Relaxed structures from a DFT study of a regular O atom near the interface of amorphous HfO2 on amorphous InGaZnO4

They can include metastable forms and reference structures, such as a clean host or a free molecule. Learned potentials proposed many of the starting structures, and made any amorphous part.

A reaction's end (Ga20HHf40In20O160Zn20, charge +1), relaxed in HSE06:
261
Lattice="11 0 0 0 11 0 0 0 26.3517" pbc="T T T"
O 7.843 0.962 0.096
O 6.088 8.375 0.153
In 1.768 9.313 0.177
O 5.231 0.023 0.457
O 4.403 5.747 0.456
Ga 0.903 4.356 0.733
O 3.441 8.264 0.669
In 9.478 2.184 0.836
O 10.38 5.627 0.89
Zn 5.297 1.975 1.01
O 0.146 8.026 1.134
Zn 6.725 7.067 1.46
O 7.748 9.771 1.605
O 7.165 5.198 1.674
In 4.831 9.531 1.817
In 9.891 9.749 1.76
O 0.909 10.299 1.835
In 1.956 1.065 1.921
O 1.817 5.431 1.981
Zn 7.336 0.625 2.142
O 0.93 2.911 2.053
H 7.7 8.904 2.053
O 3.73 2.136 2.217
Ga 8.973 5.499 2.208
In 3.6 6.584 2.23
O 8.562 7.4 2.242
O 6.664 2.398 2.404
Ga 0.619 6.818 2.459
O 9.361 0.818 2.552
O 9.28 3.645 2.624
O 5.338 7.709 2.771
Zn 2.915 3.728 2.931
O 3.284 10.451 2.872
Zn 6.142 4.133 3.023
O 1.973 7.845 3.118
O 5.914 10.816 3.369
O 4.455 4.869 3.484
O 10.41 5.972 3.6
Ga 1.725 9.633 3.58
Zn 4.314 0.929 3.731
In 0.106 3.89 3.795
O 10.222 9.306 3.835
Zn 8.213 2.526 3.937
O 1.233 0.592 4.09
O 7.628 5.994 4.535
In 9.075 7.611 4.459
In 10.204 0.346 4.582
O 1.969 4.037 4.617
In 5.777 7.203 4.759
O 3.671 6.863 4.941
Ga 6.856 10.39 4.862
O 6.753 3.315 5.035
O 7.271 8.656 4.969
O 8.185 0.702 5.202
O 10.172 2.658 5.165
O 3.749 1.702 5.393
O 2.07 9.442 5.436
In 3.606 4.872 5.564
Ga 7.236 4.85 5.921
In 2.023 0.617 6.091
Zn 5.412 2.183 6.102
Ga 3 8.032 6.146
O 5.983 0.103 6.321
O 5.613 5.642 6.32
O 9.9 7.497 6.416
O 10.954 10.733 6.478
O 4.751 8.491 6.716
Zn 0.365 8.778 6.763
Ga 10.625 3.049 6.927
Ga 7.74 0.986 7.087
O 0.059 4.763 7.402
O 8.32 4.9 7.405
O 1.805 7.421 7.373
Ga 4.878 10.16 7.471
O 0.991 1.918 7.579
O 3.28 4.514 7.572
Ga 9.756 6.101 7.562
O 6.48 2.259 7.701
Zn 5.536 6.988 7.747
O 3.135 10.717 7.7
O 9.191 2.168 7.755
O 8.451 10.583 8.04
Zn 1.724 5.606 8.103
In 10.385 0.374 8.423
O 7.171 7.3 8.699
O 0.588 9.528 8.821
In 7.796 3.466 8.937
O 5.753 10.427 9.029
Zn 2.016 2.264 9.153
Ga 4.191 4.54 9.265
O 4.494 6.441 9.267
O 10.241 6.663 9.312
In 7.549 9.209 9.27
Ga 2.365 10 9.255
Zn 5.492 1.395 9.464
O 3.925 2.688 9.544
O 6.096 4.488 10.004
O 3.623 8.912 10.013
O 2.383 5.4 10.107
Ga 10.888 8.322 10.055
O 2.13 0.475 10.267
O 7.168 1.965 10.29
O 10.079 0.896 10.38
Ga 3.144 7.139 10.549
O 9.004 3.963 10.607
In 6.316 6.607 10.554
O 9.267 9.013 10.589
Ga 9.611 5.692 10.775
O 1.345 2.759 10.938
O 1.377 7.9 11.064
O 6.47 8.786 11.084
Ga 4.898 9.839 11.122
O 5.01 0.666 11.298
In 8.326 0.693 11.38
Zn 0.629 0.613 11.549
In 3.361 1.85 11.567
Ga 1.687 4.412 11.63
O 8.164 6.437 11.607
Zn 6.766 3.368 11.704
O 10.983 5.215 11.902
O 4.532 6.735 11.872
O 3.47 3.922 12.151
In 9.854 3.257 12.481
In 8.576 8.451 12.532
O 0.287 9.956 12.568
O 4.23 9.417 12.803
O 7.925 2.183 12.899
Ga 4.447 5.227 12.89
Ga 1.038 8.327 12.954
O 8.088 10.514 13.011
O 10.764 1.57 13.185
O 6.171 4.536 13.159
O 2.629 1.029 13.321
O 1.996 6.707 13.447
O 10.375 7.49 13.352
Zn 5.526 8.275 13.515
O 1.143 3.92 13.593
Zn 7.744 5.807 13.724
O 7.229 7.644 13.832
O 9.376 4.62 13.996
Zn 10.268 10.727 13.95
Hf 0.215 5.737 14.126
Zn 3.249 10.333 14.148
Hf 1.416 2.125 14.465
Hf 7.42 0.978 14.633
O 4.247 5.521 14.718
O 1.838 8.859 14.748
O 5.653 2.265 15.087
Hf 2.98 7.147 15.264
O 4.715 8.207 15.343
Hf 5.66 4.244 15.404
O 8.959 10.892 15.39
O 0.657 0.315 15.519
O 8.435 2.361 15.725
O 7.335 5.201 15.686
O 6.086 10.835 15.732
O 1.639 5.678 15.821
O 2.866 2.612 15.851
O 0.094 2.786 15.945
O 10.197 6.014 15.918
O 3.34 10.74 16.061
Hf 9.179 4.275 16.198
Hf 4.518 1.26 16.527
Hf 9.996 1.153 16.578
Hf 1.313 9.735 16.714
Hf 5.843 9.039 16.785
O 7.515 8.044 16.948
O 2.405 7.856 17.143
O 10.809 8.257 17.145
O 5.385 4.284 17.345
Hf 0.598 6.405 17.44
Hf 1.756 3.338 17.483
O 10.88 4.335 17.657
O 10.474 10.599 17.827
O 5.098 7.411 17.931
O 5.843 1.465 18.05
O 8.31 4.614 17.973
Hf 9.046 8.749 18.144
Hf 6.746 6.104 18.16
O 9.334 1.971 18.312
O 3.468 2.273 18.265
O 2.255 10.252 18.362
O 5.098 9.919 18.529
O 2.102 5.135 18.552
O 7.959 10.393 18.574
O 1.031 1.975 18.677
Hf 3.544 8.494 19.013
Hf 5.213 3.208 19.149
O 8.129 7.177 19.209
Hf 9.827 3.767 19.304
O 10.594 6.119 19.332
Hf 9.668 0.407 19.648
Hf 6.305 0.245 19.744
Hf 2.551 0.833 19.683
O 5.838 5.284 19.71
O 1.673 7.757 19.699
O 9.984 8.941 19.985
O 6.828 2.493 20.179
O 4.549 1.26 20.38
Hf 1.381 5.752 20.369
O 0.515 0.163 20.627
O 8.642 4.765 20.555
O 2.983 9.905 20.627
O 0.422 4.021 20.736
O 4.261 7.59 20.676
O 9.695 2.189 20.768
O 4.168 3.819 20.796
O 8.102 0.156 20.93
Hf 9.262 6.678 20.909
Hf 0.807 9.109 21.035
O 2.27 1.985 21.395
O 5.983 9.904 21.452
Hf 4.673 5.706 21.587
Hf 7.526 3.537 21.734
O 0.165 7.015 21.756
Hf 0.381 2.229 21.872
O 7.909 7.804 21.877
O 2.546 5.911 21.989
Hf 4.181 9.201 22.246
Hf 4.122 2.318 22.31
O 6.51 5.195 22.293
Hf 7.894 9.757 22.379
O 2.076 8.666 22.62
O 10.057 9.546 22.588
O 4.021 0.205 22.845
O 6.167 2.399 22.896
O 8.959 5.623 22.883
O 5.093 7.37 23.112
O 4.155 4.27 23.213
O 8.702 2.9 23.257
Hf 1.528 6.937 23.439
O 0.599 0.817 23.476
O 0.393 3.384 23.541
Hf 7.25 6.694 23.564
O 8.502 0.121 24.009
O 7.262 8.745 24.125
O 3.26 2.111 24.294
Hf 9.709 4.405 24.349
Hf 10.393 10.416 24.367
O 6.12 0.261 24.543
Hf 7.331 1.924 24.539
O 3.956 9.253 24.529
O 0.086 6.031 24.616
O 2.961 6.326 24.707
Hf 4.123 0.233 24.853
O 5.897 5.806 24.906
O 0.592 8.64 24.905
Hf 1.211 2.059 25.019
Hf 4.008 4.343 25.168
O 8.478 6.303 25.279
Hf 4.575 7.4 25.314
O 8.291 3.487 25.639
O 5.566 3.034 25.741
Hf 7.234 9.99 25.763
O 10.781 0.804 25.945
Hf 10.118 7.27 25.881
O 9.284 9.281 25.923
O 10.777 3.346 25.971
O 2.275 3.698 26.006
O 2.395 0.393 26.108
Zn 6.834 4.662 26.2
